Relaxed structures: I41md NbAs(001) on Pnma ZrGe(010)

6 cells of NbAs(001) on 2 of ZrGe(010), with [010] along [100]; the film is strained by +4.2% and +2.5% in the plane and −2.7% along its normal. The learned potential PET-MAD placed the film on the substrate, for up to three pairs of terminations. DFT then relaxed up to 6 Å on each side of the interface, with the rest of the substrate held and the rest of the film rigid, and the same atoms of each slab alone.

The interface (24 As, 24 Ge, 24 Nb and 24 Zr atoms), relaxed in r2SCAN+rVV10:
96
Lattice="0 7.0806 0 -10.7985 0 0 0 0 34.56" pbc="T T F"
Ge -8.663 6.808 6.647
Ge -3.264 6.808 6.647
Ge -10.231 3.267 6.652
Ge -4.832 3.267 6.652
Zr -7.518 2.315 6.933
Zr -2.119 2.315 6.933
Zr -5.982 5.848 6.931
Zr -0.583 5.848 6.931
Ge -7.294 0.321 8.733
Ge -1.894 0.321 8.733
Zr -10.1 1.257 8.682
Zr -4.701 1.257 8.682
Ge -6.204 3.861 8.738
Ge -0.804 3.861 8.738
Zr -8.797 4.797 8.684
Zr -3.398 4.797 8.684
Ge -9.976 3.203 10.649
Ge -4.576 3.203 10.649
Ge -8.918 6.746 10.65
Ge -3.518 6.746 10.65
Zr -7.396 2.284 10.661
Zr -1.997 2.284 10.661
Zr -6.1 5.828 10.662
Zr -0.701 5.828 10.662
Ge -7.269 0.323 12.647
Ge -1.884 0.349 12.598
Zr -10.096 1.246 12.583
Zr -4.7 1.254 12.601
Ge -6.226 3.863 12.645
Ge -0.813 3.889 12.596
Zr -8.796 4.794 12.6
Zr -3.4 4.786 12.583
Zr -2.02 2.338 14.53
Ge -10 3.173 14.52
Ge -4.621 3.219 14.543
Zr -0.675 5.878 14.529
Ge -3.495 6.713 14.52
Ge -8.873 6.759 14.543
Zr -7.405 2.261 14.642
Zr -6.089 5.801 14.642
Zr -4.608 1.257 16.416
Zr -8.886 4.797 16.416
Ge -1.94 0.445 16.467
Zr -10.077 1.226 16.521
Ge -0.755 3.986 16.466
Zr -3.416 4.766 16.521
Ge -7.34 0.285 16.716
Ge -6.153 3.826 16.717
Nb -1.532 2.559 18.444
Nb -1.158 6.099 18.443
Nb -8.344 2.703 18.511
Nb -5.143 6.244 18.512
Nb -4.93 2.731 18.814
Nb -8.559 6.271 18.814
As -3.236 0.788 19.396
As -10.364 0.978 19.365
As -10.252 4.327 19.395
As -3.124 4.519 19.365
As -6.698 0.968 19.571
As -6.79 4.508 19.571
Nb -1.355 0.89 21.312
Nb -1.335 4.431 21.311
Nb -8.579 0.921 21.375
Nb -4.913 0.885 21.437
Nb -8.575 4.425 21.436
Nb -4.909 4.462 21.374
As -10.386 2.661 22.297
As -6.73 2.671 22.317
As -3.118 2.675 22.277
As -10.37 6.215 22.277
As -6.758 6.212 22.317
As -3.101 6.201 22.297
Nb -10.343 0.899 24.238
Nb -6.744 0.899 24.238
Nb -3.144 0.899 24.238
Nb -10.343 4.439 24.238
Nb -6.744 4.439 24.238
Nb -3.144 4.439 24.238
As -8.544 2.667 25.16
As -4.944 2.667 25.16
As -1.345 2.667 25.16
As -8.544 6.208 25.16
As -4.944 6.208 25.16
As -1.345 6.208 25.16
Nb -10.341 2.665 27.122
Nb -6.742 2.665 27.122
Nb -3.142 2.665 27.122
Nb -10.341 6.206 27.122
Nb -6.742 6.206 27.122
Nb -3.142 6.206 27.122
As -8.543 0.894 28.021
As -4.944 0.894 28.021
As -1.345 0.894 28.021
As -8.543 4.434 28.021
As -4.944 4.434 28.021
As -1.345 4.434 28.021

The strained slab of I41md NbAs(001) alone (24 As and 24 Nb atoms), relaxed in r2SCAN+rVV10:
48
Lattice="0 7.0806 0 -10.7985 0 0 0 0 23.04" pbc="T T F"
As -3.277 0.938 6.382
As -6.62 4.479 6.356
Nb -4.955 2.713 7.264
Nb -4.939 6.238 7.264
Nb -1.6 2.452 7.718
Nb -8.253 2.951 7.727
Nb -8.282 5.995 7.711
Nb -1.629 6.494 7.734
As -10.188 0.922 7.787
As -10.489 4.462 7.788
As -6.643 0.924 7.982
As -3.236 4.465 7.977
Nb -8.531 0.909 9.907
Nb -4.898 0.9 9.865
Nb -1.235 0.915 9.905
Nb -4.978 4.441 9.862
Nb -1.345 4.448 9.908
Nb -8.641 4.456 9.9
As -3.145 2.639 10.768
As -6.737 2.719 10.768
As -6.731 6.179 10.769
As -3.138 6.259 10.767
As -10.331 2.683 10.852
As -10.34 6.222 10.852
Nb -10.334 0.908 12.752
Nb -6.734 0.908 12.752
Nb -3.135 0.908 12.752
Nb -10.334 4.448 12.752
Nb -6.734 4.448 12.752
Nb -3.135 4.448 12.752
As -8.535 2.676 13.674
As -4.935 2.676 13.674
As -1.336 2.676 13.674
As -8.535 6.217 13.674
As -4.935 6.217 13.674
As -1.336 6.217 13.674
Nb -10.332 2.674 15.636
Nb -6.733 2.674 15.636
Nb -3.133 2.674 15.636
Nb -10.332 6.214 15.636
Nb -6.733 6.214 15.636
Nb -3.133 6.214 15.636
As -8.534 0.903 16.535
As -4.935 0.903 16.535
As -1.335 0.903 16.535
As -8.534 4.443 16.535
As -4.935 4.443 16.535
As -1.335 4.443 16.535

The interface (24 As, 24 Ge, 24 Nb and 24 Zr atoms), relaxed in r2SCAN+rVV10:
96
Lattice="0 7.0806 0 -10.7985 0 0 0 0 35.84" pbc="T T F"
Ge -8.774 6.608 6.6
Ge -3.375 6.608 6.6
Zr -6.034 5.914 6.928
Zr -0.635 5.914 6.928
Ge -7.362 0.561 8.427
Ge -1.963 0.561 8.427
Ge -6.121 3.722 8.409
Ge -0.722 3.722 8.409
Zr -10.103 1.208 8.665
Zr -4.704 1.208 8.665
Zr -8.734 4.778 8.701
Zr -3.335 4.778 8.701
Zr -7.407 2.303 10.525
Zr -2.008 2.303 10.525
Ge -10.003 3.218 10.528
Ge -4.604 3.218 10.528
Zr -6.103 5.814 10.477
Zr -0.704 5.814 10.477
Ge -8.888 6.744 10.546
Ge -3.489 6.744 10.546
Ge -7.278 0.342 12.466
Ge -1.878 0.342 12.466
Zr -10.092 1.25 12.466
Zr -4.693 1.25 12.466
Ge -6.22 3.882 12.466
Ge -0.821 3.882 12.466
Zr -8.805 4.79 12.466
Zr -3.406 4.79 12.466
Zr -7.392 2.254 14.424
Ge -9.983 3.207 14.412
Ge -4.583 3.208 14.406
Zr -0.674 5.849 14.399
Zr -6.081 5.867 14.367
Ge -3.429 6.735 14.387
Zr -1.975 2.265 14.451
Ge -8.869 6.743 14.452
Zr -4.758 1.109 16.179
Zr -10.147 1.237 16.285
Ge -6.175 4.136 16.349
Zr -3.394 4.801 16.35
Zr -8.833 4.746 16.376
Ge -0.736 4.104 16.495
Ge -7.401 0.167 16.577
Ge -1.935 0.159 16.57
Zr -2.163 2.409 18.013
Zr -7.344 2.451 18.028
Ge -4.708 2.966 18
Ge -10.063 2.909 18.391
Nb -4.675 0.924 19.791
Nb -8.388 0.806 19.998
Nb -0.994 0.848 19.983
Nb -8.358 4.315 20.021
Nb -1.034 4.335 19.963
Nb -4.704 4.383 20.038
As -6.507 6.16 20.644
As -2.882 6.181 20.634
As -10.105 6.098 20.718
As -6.541 2.558 20.786
As -2.849 2.59 20.786
As -10.104 2.574 21.02
Nb -4.694 2.58 22.672
Nb -8.296 6.126 22.7
Nb -4.694 6.123 22.674
Nb -1.107 6.123 22.698
Nb -8.254 2.575 22.768
Nb -1.147 2.58 22.779
As -6.475 0.794 23.629
As -2.92 0.797 23.628
As -6.478 4.369 23.625
As -2.921 4.371 23.628
As -10.105 0.795 23.655
As -10.095 4.365 23.657
Nb -10.098 2.581 25.578
Nb -6.498 2.581 25.578
Nb -2.899 2.581 25.578
Nb -10.098 6.122 25.578
Nb -6.498 6.122 25.578
Nb -2.899 6.122 25.578
As -8.298 0.809 26.5
As -4.699 0.809 26.5
As -1.099 0.809 26.5
As -8.298 4.35 26.5
As -4.699 4.35 26.5
As -1.099 4.35 26.5
Nb -10.096 0.807 28.463
Nb -6.497 0.807 28.463
Nb -2.897 0.807 28.463
Nb -10.096 4.348 28.463
Nb -6.497 4.348 28.463
Nb -2.897 4.348 28.463
As -8.298 2.576 29.361
As -4.699 2.576 29.361
As -1.099 2.576 29.361
As -8.298 6.117 29.361
As -4.699 6.117 29.361
As -1.099 6.117 29.361
